Relaxed structures: R-3m RbLuSe2(10-11) on P4/nmm LaOCl(001)

4 cells of RbLuSe2(10-11) on 8 of LaOCl(001), with [1-210] along [100]; the film is strained by +2.8% and −0.3% in the plane and −0.5% along its normal. The learned potential PET-MAD placed the film on the substrate, for up to three pairs of terminations. DFT then relaxed up to 6 Å on each side of the interface, with the rest of the substrate held and the rest of the film rigid, and the same atoms of each slab alone.

The interface (48 Cl, 48 La, 24 Lu, 48 O, 24 Rb and 48 Se atoms), relaxed in r2SCAN+rVV10:
240
Lattice="-8.1982 0 0 -4.0991 -16.3965 0 0 0 56" pbc="T T F"
Cl -10.25 -16.394 7.229
Cl -6.151 -16.394 7.229
Cl -10.25 -12.294 7.229
Cl -6.15 -12.294 7.229
Cl -6.151 -8.195 7.229
Cl -2.051 -8.195 7.229
Cl -6.15 -4.096 7.229
Cl -2.051 -4.096 7.229
La -8.196 -14.347 8.642
La -4.096 -14.347 8.642
La -8.196 -10.248 8.642
La -4.096 -10.248 8.642
La -8.196 -6.149 8.642
La -4.096 -6.149 8.642
La -8.196 -2.05 8.642
La -4.096 -2.05 8.642
O -10.243 -14.346 9.854
O -6.144 -14.346 9.854
O -8.193 -12.296 9.857
O -4.094 -12.296 9.857
O -10.243 -10.247 9.854
O -6.144 -10.247 9.854
O -8.193 -8.197 9.857
O -4.094 -8.197 9.857
O -6.144 -6.148 9.854
O -2.045 -6.148 9.854
O -8.193 -4.098 9.857
O -4.094 -4.098 9.857
O -6.144 -2.049 9.854
O -2.045 -2.049 9.854
O -8.193 0.001 9.857
O -4.094 0.001 9.857
La -10.245 -12.296 11.064
La -6.146 -12.296 11.064
La -10.245 -8.197 11.064
La -6.146 -8.197 11.064
La -6.146 -4.098 11.064
La -2.047 -4.098 11.064
La -6.146 0.002 11.064
La -2.047 0.002 11.064
Cl -8.198 -14.347 12.417
Cl -4.099 -14.347 12.417
Cl -8.198 -10.248 12.417
Cl -4.099 -10.248 12.417
Cl -8.198 -6.149 12.417
Cl -4.099 -6.149 12.417
Cl -8.198 -2.05 12.417
Cl -4.099 -2.05 12.417
Cl -10.248 -12.297 14.219
Cl -6.149 -12.297 14.219
Cl -6.149 -8.198 14.219
Cl -2.05 -8.198 14.219
Cl -6.149 -4.099 14.219
Cl -2.05 -4.099 14.219
Cl -6.149 0 14.219
Cl -2.05 0 14.219
La -8.198 -14.347 15.55
La -4.099 -14.347 15.55
La -8.198 -10.248 15.55
La -4.099 -10.248 15.55
La -8.198 -6.149 15.55
La -4.099 -6.149 15.55
La -8.198 -2.05 15.55
La -4.099 -2.05 15.55
O -10.248 -14.347 16.763
O -6.149 -14.347 16.763
O -8.198 -12.297 16.763
O -4.099 -12.297 16.763
O -10.248 -10.248 16.763
O -6.149 -10.248 16.763
O -8.198 -8.198 16.763
O -4.099 -8.198 16.763
O -6.149 -6.149 16.763
O -2.05 -6.149 16.763
O -8.198 -4.099 16.763
O -4.099 -4.099 16.763
O -6.149 -2.05 16.763
O -2.05 -2.05 16.763
O -4.099 0 16.763
O 0 0 16.763
La -10.248 -12.297 17.975
La -6.149 -12.297 17.975
La -6.149 -8.198 17.975
La -2.05 -8.198 17.975
La -6.149 -4.099 17.975
La -2.05 -4.099 17.975
La -6.149 0 17.975
La -2.05 0 17.975
Cl -8.198 -14.347 19.306
Cl -4.099 -14.347 19.306
Cl -8.198 -10.248 19.306
Cl -4.099 -10.248 19.306
Cl -8.198 -6.149 19.306
Cl -4.099 -6.149 19.306
Cl -8.198 -2.05 19.306
Cl -4.099 -2.05 19.306
Cl -10.248 -12.297 21.108
Cl -6.149 -12.297 21.108
Cl -6.149 -8.198 21.108
Cl -2.05 -8.198 21.108
Cl -6.149 -4.099 21.108
Cl -2.05 -4.099 21.108
Cl -6.149 0 21.108
Cl -2.05 0 21.108
La -8.241 -14.301 22.439
La -4.111 -14.308 22.449
La -4.109 -10.292 22.44
La -8.184 -6.107 22.447
La -4.056 -6.104 22.443
La -4.09 -2.092 22.439
La -8.229 -10.287 22.451
La -8.164 -2.09 22.457
O -8.222 -16.37 23.555
O -4.098 -16.372 23.568
O -10.291 -10.285 23.625
O -6.177 -10.29 23.611
O -8.197 -8.173 23.564
O -4.075 -8.172 23.556
O -6.102 -2.086 23.629
O -2.021 -2.092 23.612
O -10.289 -14.32 23.716
O -6.192 -14.308 23.668
O -6.1 -6.111 23.67
O -2.011 -6.118 23.716
O -8.233 -12.326 23.756
O -4.134 -12.323 23.772
O -8.165 -4.13 23.763
O -4.06 -4.121 23.773
La -6.126 -8.197 24.693
La -2.074 0.001 24.694
La -10.242 -8.216 24.807
La -6.147 -0.014 24.809
La -10.304 -12.285 24.997
La -6.204 -12.288 24.976
La -6.087 -4.09 24.995
La -1.999 -4.085 24.983
Cl -8.383 -10.132 26.049
Cl -4.239 -10.042 26.127
Cl -8.003 -1.933 26.05
Cl -3.957 -1.833 26.142
Cl -8.503 -14.7 26.521
Cl -4.51 -14.705 26.51
Cl -7.816 -6.515 26.506
Cl -3.762 -6.527 26.538
Rb -6.484 -9.052 28.079
Rb -1.685 -0.839 28.087
Se -10.913 -12.216 28.203
Se -5.471 -4.042 28.207
Se -6.839 -12.227 28.278
Se -1.38 -4.021 28.26
Lu -8.976 -13.745 29.266
Lu -4.806 -13.632 29.322
Lu -3.362 -5.545 29.262
Lu -7.458 -5.444 29.325
Se -11.143 -15.527 30.1
Se -9.359 -7.315 30.097
Se -7.004 -15.436 30.251
Se -5.3 -7.252 30.261
Rb -5.085 -1.762 30.637
Rb -3.099 -9.942 30.655
Rb -7.285 -10.053 31.122
Rb -0.954 -1.841 31.134
Se -9.184 -12.655 31.813
Se -3.152 -4.435 31.806
Se -5.025 -12.601 31.851
Se -7.246 -4.425 31.857
Lu -11.23 -14.384 32.731
Lu -9.278 -6.184 32.721
Lu -7.145 -14.347 32.77
Lu -5.155 -6.149 32.778
Se -9.227 -16.067 33.671
Se -5.127 -16.067 33.671
Se -7.177 -7.869 33.671
Se -3.078 -7.869 33.671
Rb -9.227 -10.527 34.488
Rb -5.128 -10.527 34.488
Rb -7.177 -2.328 34.488
Rb -3.078 -2.328 34.488
Se -11.276 -13.184 35.304
Se -7.177 -13.184 35.304
Se -9.226 -4.986 35.304
Se -5.127 -4.986 35.304
Lu -9.226 -14.898 36.24
Lu -5.127 -14.898 36.24
Lu -7.177 -6.7 36.24
Lu -3.078 -6.7 36.24
Se -9.227 -8.413 37.174
Se -5.127 -8.413 37.174
Se -7.177 -0.215 37.174
Se -3.078 -0.215 37.174
Rb -7.177 -11.071 37.991
Rb -3.078 -11.071 37.991
Rb -5.127 -2.873 37.991
Rb -1.028 -2.873 37.991
Se -9.226 -13.729 38.808
Se -5.127 -13.729 38.808
Se -7.177 -5.53 38.808
Se -3.078 -5.53 38.808
Lu -11.276 -15.442 39.743
Lu -7.177 -15.442 39.743
Lu -9.226 -7.244 39.743
Lu -5.127 -7.244 39.743
Se -7.177 -8.957 40.678
Se -3.078 -8.957 40.678
Se -5.127 -0.759 40.678
Se -1.028 -0.759 40.678
Rb -9.227 -11.615 41.494
Rb -5.127 -11.615 41.494
Rb -7.177 -3.417 41.494
Rb -3.078 -3.417 41.494
Se -11.276 -14.273 42.311
Se -7.177 -14.273 42.311
Se -9.226 -6.074 42.311
Se -5.127 -6.074 42.311
Lu -9.226 -15.976 43.245
Lu -5.127 -15.96 43.246
Lu -7.177 -7.778 43.245
Lu -3.077 -7.761 43.246
Se -9.236 -9.576 44.072
Se -5.116 -9.581 44.064
Se -7.186 -1.377 44.072
Se -3.066 -1.383 44.064
Rb -7.243 -12.274 45.167
Rb -11.205 -12.248 45.202
Rb -5.194 -4.075 45.167
Rb -9.156 -4.05 45.202
Se -9.239 -14.924 45.861
Se -5.119 -14.865 45.902
Se -7.189 -6.726 45.861
Se -3.069 -6.667 45.902
Lu -9.214 -8.609 46.585
Lu -5.141 -8.575 46.555
Lu -7.164 -0.411 46.585
Lu -3.092 -0.377 46.555
Se -7.16 -10.003 47.709
Se -5.111 -1.805 47.709
Se -3.096 -9.93 47.754
Se -1.046 -1.732 47.754
Rb -5.11 -12.359 48.736
Rb -3.06 -4.161 48.736

The strained slab of R-3m RbLuSe2(10-11) alone (24 Lu, 24 Rb and 48 Se atoms), relaxed in r2SCAN+rVV10:
96
Lattice="-8.1982 0 0 -4.0991 -16.3965 0 0 0 34.56" pbc="T T F"
Rb -5.144 -9.846 6.534
Rb -3.096 -1.661 6.514
Se -7.162 -12.259 7.572
Se -3.092 -12.219 7.594
Se -5.113 -4.065 7.57
Se -1.044 -4.024 7.592
Lu -9.237 -13.597 8.738
Lu -7.189 -5.4 8.738
Lu -5.117 -13.626 8.759
Lu -3.068 -5.429 8.76
Se -7.186 -15.507 9.392
Se -11.265 -15.448 9.448
Se -9.217 -7.252 9.448
Se -5.136 -7.311 9.393
Rb -7.236 -9.942 10.11
Rb -3.015 -9.927 10.13
Rb -5.186 -1.744 10.112
Rb -0.965 -1.726 10.122
Se -9.215 -12.62 11.231
Se -5.139 -12.615 11.236
Se -7.166 -4.422 11.23
Se -3.089 -4.417 11.236
Lu -11.275 -14.403 12.064
Lu -7.176 -14.42 12.063
Lu -9.227 -6.205 12.065
Lu -5.128 -6.221 12.063
Se -9.226 -16.104 12.982
Se -5.127 -16.104 12.982
Se -7.177 -7.906 12.982
Se -3.078 -7.906 12.982
Rb -9.226 -10.563 13.798
Rb -5.127 -10.563 13.798
Rb -7.177 -2.365 13.798
Rb -3.078 -2.365 13.798
Se -11.276 -13.221 14.615
Se -7.177 -13.221 14.615
Se -9.226 -5.023 14.615
Se -5.127 -5.023 14.615
Lu -9.226 -14.935 15.55
Lu -5.127 -14.935 15.55
Lu -7.177 -6.737 15.55
Lu -3.078 -6.737 15.55
Se -9.226 -8.45 16.485
Se -5.127 -8.45 16.485
Se -7.177 -0.252 16.485
Se -3.078 -0.252 16.485
Rb -7.177 -11.108 17.302
Rb -3.078 -11.108 17.302
Rb -5.127 -2.909 17.302
Rb -1.028 -2.909 17.302
Se -9.226 -13.765 18.118
Se -5.127 -13.765 18.118
Se -7.177 -5.567 18.118
Se -3.078 -5.567 18.118
Lu -11.276 -15.479 19.054
Lu -7.177 -15.479 19.054
Lu -9.226 -7.281 19.054
Lu -5.127 -7.281 19.054
Se -7.177 -8.994 19.988
Se -3.078 -8.994 19.988
Se -5.127 -0.796 19.988
Se -1.028 -0.796 19.988
Rb -9.226 -11.652 20.805
Rb -5.127 -11.652 20.805
Rb -7.177 -3.454 20.805
Rb -3.078 -3.454 20.805
Se -11.276 -14.31 21.622
Se -7.177 -14.31 21.622
Se -9.226 -6.111 21.622
Se -5.127 -6.111 21.622
Lu -9.226 -16.013 22.556
Lu -5.127 -15.996 22.557
Lu -7.177 -7.814 22.556
Lu -3.077 -7.798 22.557
Se -9.236 -9.613 23.383
Se -5.115 -9.618 23.374
Se -7.186 -1.414 23.383
Se -3.066 -1.42 23.374
Rb -11.205 -12.285 24.512
Rb -7.243 -12.311 24.477
Rb -9.155 -4.087 24.512
Rb -5.193 -4.112 24.477
Se -9.239 -14.961 25.172
Se -5.119 -14.902 25.212
Se -7.189 -6.763 25.172
Se -3.069 -6.704 25.212
Lu -9.214 -8.646 25.896
Lu -5.141 -8.612 25.866
Lu -7.164 -0.448 25.896
Lu -3.091 -0.414 25.866
Se -7.16 -10.04 27.019
Se -5.111 -1.842 27.019
Se -3.096 -9.967 27.065
Se -1.046 -1.769 27.065
Rb -5.109 -12.396 28.047
Rb -3.06 -4.198 28.047
